Relaxed surfaces of GeAs3Ga4 (P-43m)

Miller indices refer to the conventional cell with roughly a = 5.7 Å. A slab's termination, or an adsorbate's site, needn't be the most stable one. Unless it was free, the lattice is the bulk crystal's, which may come from another functional.

A (111) slab (12 As, 16 Ga and 4 Ge atoms), relaxed in r2SCAN with the first 16 atoms held:
32
Lattice="8.0326 0 0 4.0163 6.9564 0 0 0 24.6208" pbc="T T F"
Ga 8.033 4.638 10.249
Ga 2.027 1.17 10.28
Ga 6.006 1.17 10.28
Ga 4.016 4.616 10.28
Ge 4.016 2.319 11.092
As 8.033 2.319 11.092
As 6.024 5.797 11.092
As 10.041 5.797 11.092
Ga 4.016 2.319 13.529
Ga 8.033 2.297 13.559
Ga 6.006 5.808 13.559
Ga 10.06 5.808 13.559
Ge 0 0 14.372
As 4.016 0 14.372
As 2.008 3.478 14.372
As 6.024 3.478 14.372
Ga 4.016 6.943 6.468
Ga 4.016 0.023 7.489
Ga 2.037 3.452 7.462
Ga 5.995 3.452 7.462
As 1.91 1.097 7.743
As 6.122 1.097 7.743
Ge 8.033 4.624 7.691
As 4.016 4.736 7.749
Ga 6.066 4.416 16.685
Ga 9.999 4.416 16.685
As 4.016 6.029 16.694
Ge 8.033 6.037 16.704
Ga 4.016 1.358 17.634
Ga 8.033 1.385 17.612
As 2.014 2.566 18.319
As 6.019 2.566 18.319

A (110) slab (9 As, 12 Ga and 3 Ge atoms), relaxed in r2SCAN with the first 8 atoms held:
24
Lattice="5.6799 0 0 0 8.0326 0 0 0 23.9996" pbc="T T F"
As 0 0 10.986
Ga 4.273 2.027 10.986
Ge 0 4.016 10.986
Ga 4.273 6.006 10.986
Ga 1.407 0 13.013
As 2.84 2.008 12.994
Ga 1.407 4.016 12.976
As 2.84 6.024 12.994
As 0.197 4.016 6.606
Ge 5.422 0 7.083
Ga 4.535 2.2 7.331
Ga 4.535 5.833 7.331
Ga 1.373 0 8.913
Ga 1.287 4.016 8.92
As 2.783 2.025 8.991
As 2.783 6.007 8.991
Ge 5.632 0 14.963
As 5.625 4.016 14.967
Ga 4.212 1.984 15.083
Ga 4.212 6.049 15.083
Ga 1.777 0 16.543
Ga 1.777 4.016 16.546
As 2.963 2.021 17.209
As 2.963 6.011 17.209

A (211) slab (15 As, 20 Ga and 5 Ge atoms), relaxed in r2SCAN with the first 16 atoms held:
40
Lattice="8.0326 0 0 0 9.8378 0 0 0 24.3746" pbc="T T F"
As 0 0 10.448
Ge 4.016 0 10.448
Ga 4.016 2.436 10.448
Ga 0 2.467 10.426
As 2.008 3.279 11.608
As 6.024 3.279 11.608
Ga 1.989 5.746 11.619
Ga 6.043 5.746 11.619
Ga 4.016 9.026 12.745
Ge 0 6.559 12.767
As 4.016 6.559 12.767
Ga 0 8.995 12.767
As 2.008 0 13.926
As 6.024 0 13.926
Ga 2.027 2.467 13.937
Ga 6.006 2.467 13.937
As 2.752 9.659 6.845
As 5.28 9.659 6.845
Ga 2.104 2.033 7.406
Ga 5.929 2.033 7.406
Ge 0 3.045 7.956
As 4.016 3.345 8.064
Ga 0 5.376 8.479
Ga 4.016 5.654 8.581
As 1.945 6.623 9.25
As 6.087 6.623 9.25
Ga 2.075 9.138 9.25
Ga 5.957 9.138 9.25
Ge 4.016 3.459 15.008
Ga 0 5.803 15.103
As 0 3.105 15.214
Ga 4.016 5.897 15.166
Ga 2.13 9.061 16.231
Ga 5.902 9.061 16.231
Ga 0 0.777 16.357
As 1.931 6.582 16.53
As 6.101 6.582 16.53
Ga 4.016 1.889 16.746
Ge 0 7.872 17.713
As 4.016 9.631 17.758

A (331) slab (24 As, 32 Ga and 8 Ge atoms), relaxed in r2SCAN with the first 32 atoms held:
64
Lattice="8.0326 0 0 4.0163 17.5066 0 0 0 23.4086" pbc="T T F"
Ga 2.027 3.238 9.601
Ga 6.006 3.238 9.601
Ga 4.016 11.961 9.613
Ga 8.033 11.97 9.576
Ge 4.016 4.607 9.923
As 8.033 4.607 9.923
As 6.024 13.36 9.923
As 10.041 13.36 9.923
Ga 2.027 8.766 10.904
Ga 6.006 8.766 10.904
Ga 4.016 17.489 10.916
Ga 8.033 17.498 10.879
As 2.008 1.382 11.226
As 6.024 1.382 11.226
Ge 4.016 10.135 11.226
As 8.033 10.135 11.226
Ga 4.016 5.52 12.182
Ga 8.033 5.511 12.219
Ga 6.006 14.295 12.207
Ga 10.06 14.295 12.207
As 2.008 6.91 12.529
As 6.024 6.91 12.529
Ge 4.016 15.664 12.529
As 8.033 15.664 12.529
Ga 1.989 2.316 13.51
Ga 6.043 2.316 13.51
Ga 4.016 11.048 13.485
Ga 8.033 11.039 13.522
As 4.016 3.686 13.832
Ge 8.033 3.686 13.832
As 6.024 12.439 13.832
As 10.041 12.439 13.832
Ge 8.033 11.61 7.078
As 1.987 2.675 7.159
As 6.046 2.675 7.159
As 4.016 11.427 7.175
Ga 4.016 1.396 7.456
Ga 8.033 1.361 7.487
Ga 6.084 10.236 7.458
Ga 9.981 10.236 7.458
Ge 8.033 16.725 8.445
As 2.004 7.973 8.483
As 6.028 7.973 8.483
As 4.016 16.643 8.529
Ga 4.016 6.643 8.732
Ga 8.033 6.664 8.715
Ga 6.088 15.422 8.711
Ga 9.977 15.422 8.711
Ge 8.033 8.935 14.714
Ga 8.033 16.674 14.774
Ga 2.206 7.841 14.899
Ga 5.827 7.841 14.899
Ga 4.016 16.636 14.937
As 2.009 0.477 15.145
As 6.023 0.477 15.145
As 4.016 9.427 15.348
Ga 8.033 5.157 15.728
Ga 4.016 5.124 15.791
Ga 5.814 13.753 15.849
Ga 10.251 13.753 15.849
Ge 8.033 14.571 16.086
As 2.021 6.14 16.683
As 6.011 6.14 16.683
As 4.016 14.911 16.845

A (110) slab (18 As, 24 Ga and 6 Ge atoms), relaxed in r2SCAN:
48
Lattice="8.0326 0 0 0 11.3598 0 0 0 26.0266" pbc="T T F"
As 1.979 8.407 6.681
As 6.053 8.407 6.681
Ga 4.016 9.528 7.356
Ga 0 9.588 7.378
As 0 5.511 8.688
Ge 4.016 0.089 8.782
Ga 1.837 7.127 8.798
Ga 6.196 7.127 8.798
As 0 0.057 8.999
Ge 4.016 6.074 9.318
Ga 2.056 1.235 9.443
Ga 5.976 1.235 9.443
Ga 0 4.506 10.899
As 2.042 8.515 10.92
As 5.99 8.515 10.92
Ga 4.016 10.025 10.888
Ga 4.016 4.356 11.047
As 1.975 2.984 11.072
As 6.058 2.984 11.072
Ga 0 9.945 11.093
As 4.016 0.061 12.936
Ge 0 0.052 13.041
Ga 1.982 1.47 13.049
Ga 6.05 1.47 13.049
Ge 0 5.732 12.985
Ga 1.982 7.15 12.978
Ga 6.05 7.15 12.978
As 4.016 5.741 13.09
Ga 0 4.265 14.933
As 1.975 8.664 14.954
As 6.058 8.664 14.954
Ga 4.016 10.035 14.98
As 2.042 2.835 15.106
As 5.99 2.835 15.106
Ga 4.016 4.345 15.139
Ga 0 10.186 15.128
Ga 2.056 6.915 16.584
Ga 5.976 6.915 16.584
Ge 4.016 0.394 16.709
As 0 5.737 17.028
Ga 1.837 1.448 17.228
Ga 6.196 1.448 17.228
Ge 4.016 5.769 17.244
As 0 11.191 17.338
Ga 0 3.908 18.649
Ga 4.016 3.848 18.671
As 1.979 2.727 19.346
As 6.053 2.727 19.346
